Relaxed structures: P63mc AlN(11-20) on C2/c Y2MoO6(010)

3 cells of AlN(11-20) on 1 of Y2MoO6(010), with [1-100] along [001]; the film is strained by +4.0% and −0.8% in the plane and −0.5% along its normal. The learned potential PET-MAD placed the film on the substrate, for up to three pairs of terminations. DFT then relaxed up to 6 Å on each side of the interface, with the rest of the substrate held and the rest of the film rigid, and the same atoms of each slab alone.

The interface (72 Al, 16 Mo, 72 N, 96 O and 32 Y atoms), relaxed in r2SCAN+rVV10:
288
Lattice="5.3349 0 0 0.2295 15.4876 0 0 0 53.76" pbc="T T F"
O 4.602 1.832 7.166
O 2.706 6.643 7.283
O 5.028 9.293 7.341
O 0.609 14.278 7.29
O 4.788 4.743 7.422
O 3.155 11.379 7.531
Y 0.664 2.935 8.132
Y 4.351 0.043 8.226
Mo 3.601 5.619 8.403
Y 1.6 12.899 8.407
Mo 4.153 10.276 8.5
Y 1.2 7.891 8.58
O 2.533 4.261 8.969
O 5.278 11.563 9.212
O 4.951 6.499 9.341
O 2.761 9.375 9.297
O 2.963 14.338 9.428
O 0.271 1.272 9.621
O 2.461 6.679 9.933
O 5.337 9.118 9.939
O 2.972 1.607 10.051
O 5.309 3.725 10.146
O 5.512 13.968 10.102
O 2.746 11.96 10.294
Mo 4.267 2.417 10.938
Mo 4.069 13.094 10.856
Y 1.433 0.011 10.983
Y 1.59 5.123 11.22
Y 1.263 10.387 11.237
Y 4.075 7.745 11.265
O 3.381 3.644 11.908
O 4.848 11.877 11.912
O 4.901 1.254 12.141
O 3.409 14.244 12.053
O 0.148 6.322 12.26
O 2.721 9.179 12.27
O 2.831 6.325 12.683
O 5.401 9.163 12.683
O 2.194 1.238 12.823
O 0.703 14.25 12.823
O 0.738 3.647 13.04
O 2.159 11.84 13.04
Y 1.448 7.744 13.664
Y 4.282 5.131 13.756
Y 3.95 10.356 13.756
Y 4.001 0 13.966
Mo 1.553 2.388 14.036
Mo 1.344 13.099 14.036
O 2.78 3.549 14.73
O 5.452 11.939 14.73
O 0.153 1.635 14.902
O 2.744 13.852 14.902
O 5.384 6.614 15.075
O 2.848 8.874 15.075
O 2.733 1.13 15.379
O 5.499 14.358 15.379
O 2.629 6.108 15.551
O 0.268 9.379 15.551
O 5.337 4.195 15.724
O 2.895 11.293 15.724
Mo 1.23 5.355 16.418
Mo 1.668 10.132 16.418
Y 4.116 7.744 16.488
Y 3.835 2.612 16.697
Y 4.397 12.875 16.697
Y 1.334 0 16.79
O 2.045 4.096 17.413
O 0.852 11.391 17.413
O 0.588 6.506 17.63
O 2.309 8.982 17.63
O 5.286 1.419 17.771
O 2.946 14.069 17.771
O 2.619 1.419 18.173
O 0.278 14.069 18.173
O 3.255 6.506 18.314
O 4.976 8.982 18.314
O 4.712 4.096 18.531
O 3.52 11.391 18.531
Y 4.001 0 19.154
Y 1.167 2.612 19.247
Y 1.73 12.875 19.247
Mo 3.897 5.355 19.526
Y 1.448 7.744 19.456
Mo 4.335 10.132 19.526
O 2.67 4.195 20.22
O 0.227 11.293 20.22
O 5.296 6.108 20.393
O 2.936 9.379 20.393
O 0.066 1.13 20.565
O 2.832 14.358 20.565
O 2.717 6.614 20.869
O 0.18 8.874 20.869
O 2.821 1.635 21.042
O 5.411 13.852 21.042
O 0.113 3.549 21.214
O 2.785 11.939 21.214
Mo 4.22 2.388 21.909
Mo 4.012 13.099 21.909
Y 1.334 0 21.978
Y 1.615 5.131 22.188
Y 1.282 10.356 22.188
Y 4.116 7.744 22.28
O 3.405 3.647 22.904
O 4.827 11.84 22.904
O 4.862 1.238 23.12
O 3.37 14.25 23.12
O 0.193 6.354 23.319
O 2.71 9.132 23.275
O 2.873 6.331 23.619
O 2.159 1.288 23.718
O 5.382 9.163 23.765
O 0.747 14.201 23.805
O 2.14 11.848 23.933
O 0.733 3.692 24.073
Y 1.471 7.701 24.682
Y 3.851 10.392 24.73
Y 4.308 5.192 24.802
Y 4.317 15.467 24.894
Mo 1.619 2.412 24.986
Mo 1.363 13.049 25.03
O 2.912 3.563 25.597
O 5.347 11.984 25.61
O 2.751 13.973 25.841
O 0.246 1.624 25.908
O 2.845 1.19 26.154
O 2.641 9.014 26.163
O 2.667 6.136 26.265
O 5.425 6.612 26.325
O 0.248 14.333 26.342
O 2.713 11.493 26.458
O 0.435 4.208 26.855
O 0.254 9.614 26.964
Mo 1.468 5.486 27.542
Y 3.881 7.754 27.474
Y 4.182 12.976 27.453
Y 1.48 0.074 27.56
Y 3.759 2.647 27.564
Mo 1.725 10.352 27.635
O 1.27 12.109 28.236
O 1.745 2.136 28.311
O 3.22 4.793 28.272
O 3.687 14.971 28.282
O 1.631 7.181 28.373
O 3.306 9.789 28.485
N 0.772 4.707 29.502
N 0.85 9.781 29.614
Al 4.295 0.083 29.718
N 4.444 2.002 29.673
Al 0.84 2.719 29.677
Al 4.292 5.32 29.663
N 4.403 7.2 29.68
N 4.403 12.309 29.705
N 0.909 14.827 29.675
Al 0.796 7.874 29.785
Al 4.411 10.455 29.771
Al 0.824 12.96 29.793
Al 1.674 5.276 31.143
Al 1.594 0.083 31.161
N 1.688 2.043 31.21
Al 3.477 2.654 31.159
N 3.453 4.61 31.176
N 1.725 7.203 31.241
Al 3.502 7.838 31.204
Al 1.762 10.412 31.204
N 1.782 12.322 31.244
Al 3.545 13.011 31.203
N 3.593 14.937 31.232
N 3.529 9.757 31.258
N 4.325 2.039 32.745
Al 0.778 2.67 32.738
N 0.793 4.617 32.7
Al 4.345 5.253 32.737
N 0.858 9.768 32.745
N 0.941 14.943 32.746
Al 4.269 0.101 32.755
N 4.38 7.186 32.753
Al 0.824 7.834 32.779
Al 4.421 10.43 32.78
N 4.447 12.361 32.759
Al 0.893 13.01 32.772
Al 1.603 0.102 34.288
N 1.644 2.039 34.294
Al 3.431 2.675 34.283
N 3.459 4.613 34.282
Al 1.679 5.25 34.277
N 1.714 7.186 34.301
Al 3.495 7.834 34.296
N 3.528 9.77 34.305
Al 1.756 10.422 34.294
N 1.788 12.355 34.298
Al 3.569 13.011 34.298
N 3.607 14.942 34.299
Al 4.272 0.096 35.836
N 4.304 2.032 35.835
Al 0.753 2.678 35.835
N 0.789 4.614 35.836
Al 4.348 5.259 35.836
N 4.381 7.195 35.835
Al 0.83 7.841 35.835
N 0.865 9.776 35.836
Al 4.425 10.421 35.836
N 4.457 12.357 35.835
Al 0.906 13.003 35.835
N 0.942 14.939 35.836
Al 1.604 0.096 37.379
N 1.637 2.032 37.378
Al 3.421 2.678 37.378
N 3.456 4.614 37.379
Al 1.681 5.259 37.379
N 1.713 7.195 37.378
Al 3.497 7.841 37.378
N 3.533 9.776 37.379
Al 1.757 10.421 37.379
N 1.79 12.357 37.378
Al 3.574 13.003 37.378
N 3.609 14.939 37.379
Al 4.272 0.096 38.922
N 4.304 2.032 38.921
Al 0.753 2.678 38.922
N 0.789 4.614 38.922
Al 4.348 5.259 38.922
N 4.381 7.195 38.921
Al 0.83 7.841 38.922
N 0.865 9.776 38.922
Al 4.425 10.421 38.922
N 4.457 12.357 38.921
Al 0.906 13.003 38.922
N 0.942 14.939 38.922
Al 1.604 0.096 40.465
N 1.637 2.032 40.464
Al 3.421 2.678 40.465
N 3.456 4.614 40.465
Al 1.681 5.259 40.465
N 1.713 7.195 40.464
Al 3.497 7.841 40.465
N 3.533 9.776 40.465
Al 1.757 10.421 40.465
N 1.79 12.357 40.464
Al 3.574 13.003 40.465
N 3.609 14.939 40.465
Al 4.274 0.097 42.003
N 4.306 2.03 42.004
Al 0.752 2.679 42.003
N 0.788 4.612 42.005
Al 4.351 5.26 42.003
N 4.383 7.192 42.004
Al 0.829 7.841 42.003
N 0.865 9.774 42.005
Al 4.427 10.422 42.003
N 4.459 12.355 42.004
Al 0.905 13.004 42.003
N 0.941 14.937 42.005
Al 1.61 0.097 43.528
N 1.629 2.035 43.546
Al 3.417 2.676 43.527
N 3.465 4.614 43.546
Al 1.687 5.259 43.528
N 1.705 7.197 43.546
Al 3.494 7.839 43.527
N 3.542 9.777 43.546
Al 1.763 10.422 43.528
N 1.782 12.36 43.546
Al 3.57 13.001 43.527
N 3.618 14.939 43.546
Al 4.285 0.082 45.134
N 4.309 2.017 45.098
Al 0.741 2.668 45.133
N 0.788 4.604 45.101
Al 4.362 5.245 45.134
N 4.385 7.18 45.098
Al 0.817 7.83 45.133
N 0.865 9.766 45.101
Al 4.438 10.407 45.134
N 4.462 12.342 45.098
Al 0.894 12.993 45.133
N 0.941 14.929 45.101
Al 1.778 0.204 46.423
Al 3.255 2.78 46.422
Al 1.855 5.367 46.423
Al 3.332 7.942 46.422
Al 1.931 10.53 46.423
Al 3.408 13.105 46.422
N 1.659 1.979 46.585
N 3.439 4.549 46.584
N 1.735 7.141 46.585
N 3.516 9.711 46.584
N 1.812 12.304 46.585
N 3.592 14.874 46.584

The strained slab of P63mc AlN(11-20) alone (72 Al and 72 N atoms), relaxed in r2SCAN+rVV10:
144
Lattice="5.3349 0 0 0.2295 15.4876 0 0 0 30.24" pbc="T T F"
N 4.314 1.95 6.669
N 0.76 4.52 6.669
N 4.39 7.112 6.669
N 0.837 9.682 6.669
N 4.467 12.275 6.669
N 0.913 14.845 6.668
Al 4.43 0.171 6.832
Al 0.579 2.747 6.833
Al 4.507 5.334 6.832
Al 0.656 7.91 6.833
Al 4.583 10.496 6.832
Al 0.732 13.072 6.833
Al 1.606 0.049 8.125
Al 3.398 2.634 8.127
Al 1.683 5.211 8.126
Al 3.475 7.797 8.127
Al 1.759 10.374 8.125
Al 3.551 12.959 8.127
N 1.629 1.985 8.166
N 3.446 4.571 8.164
N 1.706 7.147 8.166
N 3.523 9.733 8.164
N 1.782 12.31 8.166
N 3.599 14.896 8.164
Al 4.266 0.065 9.732
N 4.286 2.004 9.718
Al 0.74 2.644 9.732
N 0.787 4.584 9.718
Al 4.343 5.227 9.732
N 4.362 7.167 9.718
Al 0.817 7.806 9.732
N 0.864 9.746 9.718
Al 4.419 10.39 9.732
N 4.439 12.329 9.718
Al 0.893 12.969 9.732
N 0.941 14.909 9.718
Al 1.595 0.064 11.26
N 1.627 1.999 11.264
Al 3.41 2.645 11.26
N 3.446 4.58 11.264
Al 1.671 5.226 11.26
N 1.704 7.161 11.264
Al 3.487 7.808 11.26
N 3.523 9.743 11.264
Al 1.748 10.389 11.26
N 1.781 12.324 11.264
Al 3.564 12.97 11.26
N 3.599 14.905 11.264
Al 4.262 0.065 12.806
N 4.295 2.001 12.805
Al 0.744 2.647 12.805
N 0.779 4.582 12.806
Al 4.338 5.227 12.806
N 4.371 7.163 12.805
Al 0.82 7.809 12.805
N 0.856 9.745 12.806
Al 4.415 10.39 12.806
N 4.447 12.326 12.805
Al 0.897 12.972 12.805
N 0.932 14.907 12.806
Al 1.595 0.065 14.349
N 1.627 2.001 14.348
Al 3.411 2.647 14.348
N 3.447 4.582 14.349
Al 1.671 5.227 14.349
N 1.704 7.163 14.348
Al 3.488 7.809 14.348
N 3.523 9.745 14.349
Al 1.748 10.39 14.349
N 1.78 12.326 14.348
Al 3.564 12.972 14.348
N 3.6 14.907 14.349
Al 4.262 0.065 15.892
N 4.295 2.001 15.891
Al 0.744 2.647 15.891
N 0.779 4.582 15.892
Al 4.338 5.227 15.892
N 4.371 7.163 15.891
Al 0.82 7.809 15.891
N 0.856 9.745 15.892
Al 4.415 10.39 15.892
N 4.447 12.326 15.891
Al 0.897 12.972 15.891
N 0.932 14.907 15.892
Al 1.595 0.065 17.435
N 1.627 2.001 17.434
Al 3.411 2.647 17.435
N 3.447 4.582 17.435
Al 1.671 5.227 17.435
N 1.704 7.163 17.434
Al 3.488 7.809 17.435
N 3.523 9.745 17.435
Al 1.748 10.39 17.435
N 1.78 12.326 17.434
Al 3.564 12.972 17.435
N 3.6 14.907 17.435
Al 4.264 0.066 18.973
N 4.297 1.998 18.973
Al 0.742 2.647 18.973
N 0.778 4.58 18.975
Al 4.341 5.228 18.973
N 4.373 7.161 18.973
Al 0.819 7.81 18.973
N 0.855 9.743 18.975
Al 4.418 10.391 18.973
N 4.449 12.323 18.973
Al 0.895 12.972 18.973
N 0.931 14.905 18.975
Al 1.601 0.065 20.497
N 1.619 2.003 20.516
Al 3.408 2.645 20.497
N 3.456 4.582 20.516
Al 1.677 5.228 20.497
N 1.696 7.166 20.516
Al 3.484 7.807 20.497
N 3.532 9.745 20.516
Al 1.754 10.39 20.497
N 1.772 12.328 20.516
Al 3.561 12.97 20.497
N 3.609 14.908 20.516
Al 4.276 0.051 22.104
N 4.299 1.986 22.067
Al 0.731 2.636 22.103
N 0.778 4.572 22.071
Al 4.352 5.213 22.104
N 4.376 7.148 22.067
Al 0.808 7.799 22.103
N 0.855 9.735 22.071
Al 4.429 10.376 22.104
N 4.452 12.311 22.067
Al 0.884 12.961 22.103
N 0.931 14.897 22.071
Al 1.769 0.173 23.392
Al 3.246 2.748 23.392
Al 1.845 5.335 23.392
Al 3.322 7.911 23.392
Al 1.922 10.498 23.392
Al 3.399 13.073 23.392
N 1.649 1.947 23.554
N 3.429 4.517 23.554
N 1.726 7.11 23.554
N 3.506 9.68 23.554
N 1.802 12.272 23.554
N 3.583 14.842 23.554

The interface (72 Al, 16 Mo, 72 N, 96 O and 32 Y atoms), relaxed in r2SCAN+rVV10:
288
Lattice="5.3349 0 0 0.2295 15.4876 0 0 0 53.76" pbc="T T F"
O 2.655 1.366 7.204
O 3.098 6.318 7.21
O 5.146 9.162 7.208
O 0.233 14.112 7.207
O 5.03 4.219 7.433
O 3.21 11.257 7.437
Y 4.002 -0.001 8.114
Y 1.408 2.579 8.25
Mo 3.98 5.308 8.342
Mo 4.264 10.169 8.341
Y 1.492 12.906 8.251
Y 1.456 7.74 8.483
O 2.839 4.1 9.112
O 5.406 11.378 9.109
O 5.296 6.224 9.226
O 2.955 9.25 9.232
O 0.094 1.167 9.355
O 2.806 14.321 9.357
O 2.697 6.583 9.825
O 0.216 8.896 9.826
O 2.828 1.614 10.012
O 5.408 13.868 10.013
O 0.17 3.559 10.175
O 2.731 11.927 10.173
Mo 4.236 2.438 10.82
Mo 3.996 13.052 10.822
Y 1.333 0 10.866
Y 1.63 5.154 11.116
Y 1.266 10.335 11.117
Y 4.116 7.745 11.168
O 3.411 3.648 11.837
O 4.821 11.84 11.838
O 4.881 1.24 11.974
O 3.35 14.248 11.976
O 0.159 6.322 12.173
O 2.737 9.167 12.175
O 2.831 6.325 12.594
O 5.401 9.163 12.594
O 2.194 1.238 12.735
O 0.703 14.25 12.735
O 0.738 3.647 12.952
O 2.159 11.84 12.952
Y 1.448 7.744 13.576
Y 4.282 5.131 13.668
Y 3.95 10.356 13.668
Y 4.001 0 13.877
Mo 1.553 2.388 13.947
Mo 1.344 13.099 13.947
O 2.78 3.549 14.641
O 5.452 11.939 14.641
O 0.153 1.635 14.814
O 2.744 13.852 14.814
O 5.384 6.614 14.986
O 2.848 8.874 14.986
O 2.733 1.13 15.291
O 5.499 14.358 15.291
O 2.629 6.108 15.463
O 0.268 9.379 15.463
O 5.337 4.195 15.636
O 2.895 11.293 15.636
Mo 1.23 5.355 16.33
Mo 1.668 10.132 16.33
Y 4.116 7.744 16.4
Y 3.835 2.612 16.609
Y 4.397 12.875 16.609
Y 1.334 0 16.701
O 2.045 4.096 17.325
O 0.852 11.391 17.325
O 0.588 6.506 17.542
O 2.309 8.982 17.542
O 5.286 1.419 17.683
O 2.946 14.069 17.683
O 2.619 1.419 18.084
O 0.278 14.069 18.084
O 3.255 6.506 18.225
O 4.976 8.982 18.225
O 4.712 4.096 18.442
O 3.52 11.391 18.442
Y 4.001 0 19.066
Y 1.167 2.612 19.158
Y 1.73 12.875 19.158
Mo 3.897 5.355 19.437
Y 1.448 7.744 19.367
Mo 4.335 10.132 19.437
O 2.67 4.195 20.131
O 0.227 11.293 20.131
O 5.296 6.108 20.304
O 2.936 9.379 20.304
O 0.066 1.13 20.476
O 2.832 14.358 20.476
O 2.717 6.614 20.781
O 0.18 8.874 20.781
O 2.821 1.635 20.953
O 5.411 13.852 20.953
O 0.113 3.549 21.126
O 2.785 11.939 21.126
Mo 4.22 2.388 21.82
Mo 4.012 13.099 21.82
Y 1.334 0 21.89
Y 1.615 5.131 22.099
Y 1.282 10.356 22.099
Y 4.116 7.744 22.192
O 3.405 3.647 22.815
O 4.827 11.84 22.815
O 4.862 1.238 23.032
O 3.37 14.25 23.032
O 2.733 9.157 23.148
O 0.187 6.343 23.204
O 5.415 9.152 23.549
O 2.855 6.278 23.624
O 2.158 1.273 23.74
O 0.668 14.211 23.681
O 0.753 3.639 23.877
O 2.091 11.781 24.052
Y 1.512 7.771 24.572
Y 4.396 5.137 24.671
Y 3.954 10.218 24.704
Y 3.936 0.041 24.811
Mo 1.206 13.068 24.93
Mo 1.555 2.448 24.951
O 2.922 3.499 25.516
O 5.27 11.934 25.635
O 2.64 13.885 25.719
O 0.171 1.533 25.772
O 3.195 8.504 25.813
O 0.407 6.472 26.135
O 5.346 14.311 26.192
O 2.689 1.159 26.299
O 0.235 4.017 26.429
O 0.397 9.417 26.351
O 2.602 11.07 26.792
O 2.787 5.827 26.919
Y 4.079 2.563 27.398
Y 4.387 7.71 27.357
Y 4.08 12.938 27.403
Y 1.458 15.466 27.518
Mo 1.268 5.163 27.566
Mo 1.313 10.253 27.704
O 1.8 13.393 28.127
O 1.752 3.435 28.195
O 4.652 0.636 28.279
O 1.534 8.525 28.324
O 5.042 10.982 28.346
O 5.064 5.76 28.462
N 2.188 5.834 29.579
N 3.997 8.413 29.646
N 2.233 10.915 29.578
Al 3.841 0.007 29.71
N 2.11 0.735 29.65
N 3.942 3.27 29.68
Al 3.945 5.124 29.745
Al 4.012 10.28 29.73
Al 2.28 12.904 29.722
N 4.041 13.575 29.671
Al 2.193 2.605 29.771
Al 2.265 7.736 29.768
Al 1.212 0.037 31.156
N 4.775 0.658 31.223
Al 4.814 2.584 31.178
N 1.247 3.269 31.22
Al 1.276 5.187 31.168
N 4.839 5.834 31.232
Al 4.879 7.754 31.177
N 1.323 8.393 31.226
Al 1.353 10.321 31.188
N 4.92 10.98 31.203
Al 4.941 12.935 31.164
N 1.387 13.563 31.207
Al 3.879 0.01 32.748
N 2.1 0.656 32.737
N 3.926 3.234 32.744
N 2.179 5.822 32.725
N 4 8.402 32.739
N 2.252 10.981 32.722
Al 2.287 12.928 32.745
N 4.071 13.557 32.742
Al 2.143 2.591 32.755
Al 3.954 5.164 32.761
Al 2.219 7.752 32.766
Al 4.03 10.335 32.753
Al 1.211 0.011 34.28
N 4.771 0.654 34.292
Al 4.806 2.587 34.285
N 1.254 3.239 34.289
Al 1.287 5.171 34.281
N 4.848 5.822 34.291
Al 4.882 7.755 34.285
N 1.33 8.404 34.291
Al 1.364 10.34 34.283
N 4.923 10.981 34.286
Al 4.956 12.92 34.282
N 1.405 13.56 34.287
Al 3.878 0.01 35.829
N 2.103 0.655 35.829
Al 2.138 2.591 35.828
N 3.922 3.236 35.828
Al 3.955 5.172 35.829
N 2.179 5.817 35.829
Al 2.215 7.753 35.828
N 3.999 8.399 35.828
Al 4.031 10.335 35.829
N 2.256 10.98 35.829
Al 2.291 12.916 35.828
N 4.075 13.562 35.828
Al 1.211 0.01 37.372
N 4.77 0.655 37.372
Al 4.806 2.591 37.371
N 1.255 3.236 37.371
Al 1.287 5.172 37.372
N 4.847 5.817 37.372
Al 4.882 7.753 37.371
N 1.331 8.399 37.371
Al 1.364 10.335 37.372
N 4.923 10.98 37.372
Al 4.959 12.916 37.371
N 1.408 13.562 37.371
Al 3.878 0.01 38.915
N 2.103 0.655 38.916
Al 2.138 2.591 38.915
N 3.922 3.236 38.914
Al 3.955 5.172 38.915
N 2.179 5.817 38.916
Al 2.215 7.753 38.915
N 3.999 8.399 38.914
Al 4.031 10.335 38.915
N 2.256 10.98 38.916
Al 2.291 12.916 38.915
N 4.075 13.562 38.914
Al 1.211 0.01 40.458
N 4.77 0.655 40.459
Al 4.806 2.591 40.458
N 1.255 3.236 40.458
Al 1.287 5.172 40.458
N 4.847 5.817 40.459
Al 4.882 7.753 40.458
N 1.331 8.399 40.458
Al 1.364 10.335 40.458
N 4.923 10.98 40.459
Al 4.959 12.916 40.458
N 1.408 13.562 40.458
Al 3.876 0.009 41.996
N 2.104 0.657 41.998
Al 2.14 2.59 41.996
N 3.92 3.239 41.997
Al 3.952 5.172 41.996
N 2.18 5.82 41.998
Al 2.216 7.753 41.996
N 3.997 8.402 41.997
Al 4.029 10.334 41.996
N 2.257 10.982 41.998
Al 2.293 12.915 41.996
N 4.073 13.564 41.997
Al 1.205 0.01 43.521
N 4.761 0.655 43.539
Al 4.809 2.592 43.52
N 1.263 3.234 43.539
Al 1.281 5.172 43.521
N 4.838 5.817 43.539
Al 4.886 7.755 43.52
N 1.339 8.397 43.539
Al 1.358 10.335 43.521
N 4.914 10.98 43.539
Al 4.962 12.917 43.52
N 1.416 13.559 43.539
Al 3.865 0.024 45.127
N 2.103 0.665 45.094
Al 2.151 2.601 45.126
N 3.918 3.252 45.091
Al 3.941 5.186 45.127
N 2.18 5.828 45.094
Al 2.227 7.763 45.126
N 3.994 8.414 45.091
Al 4.018 10.349 45.127
N 2.257 10.99 45.094
Al 2.304 12.926 45.126
N 4.071 13.577 45.091
Al 4.971 2.489 46.415
Al 1.113 5.064 46.416
Al 5.048 7.651 46.415
Al 1.19 10.227 46.416
Al 5.124 12.814 46.415
Al 1.266 15.389 46.416
N 4.787 0.72 46.578
N 1.233 3.29 46.578
N 4.864 5.882 46.578
N 1.309 8.453 46.578
N 4.94 11.045 46.578
N 1.386 13.615 46.578
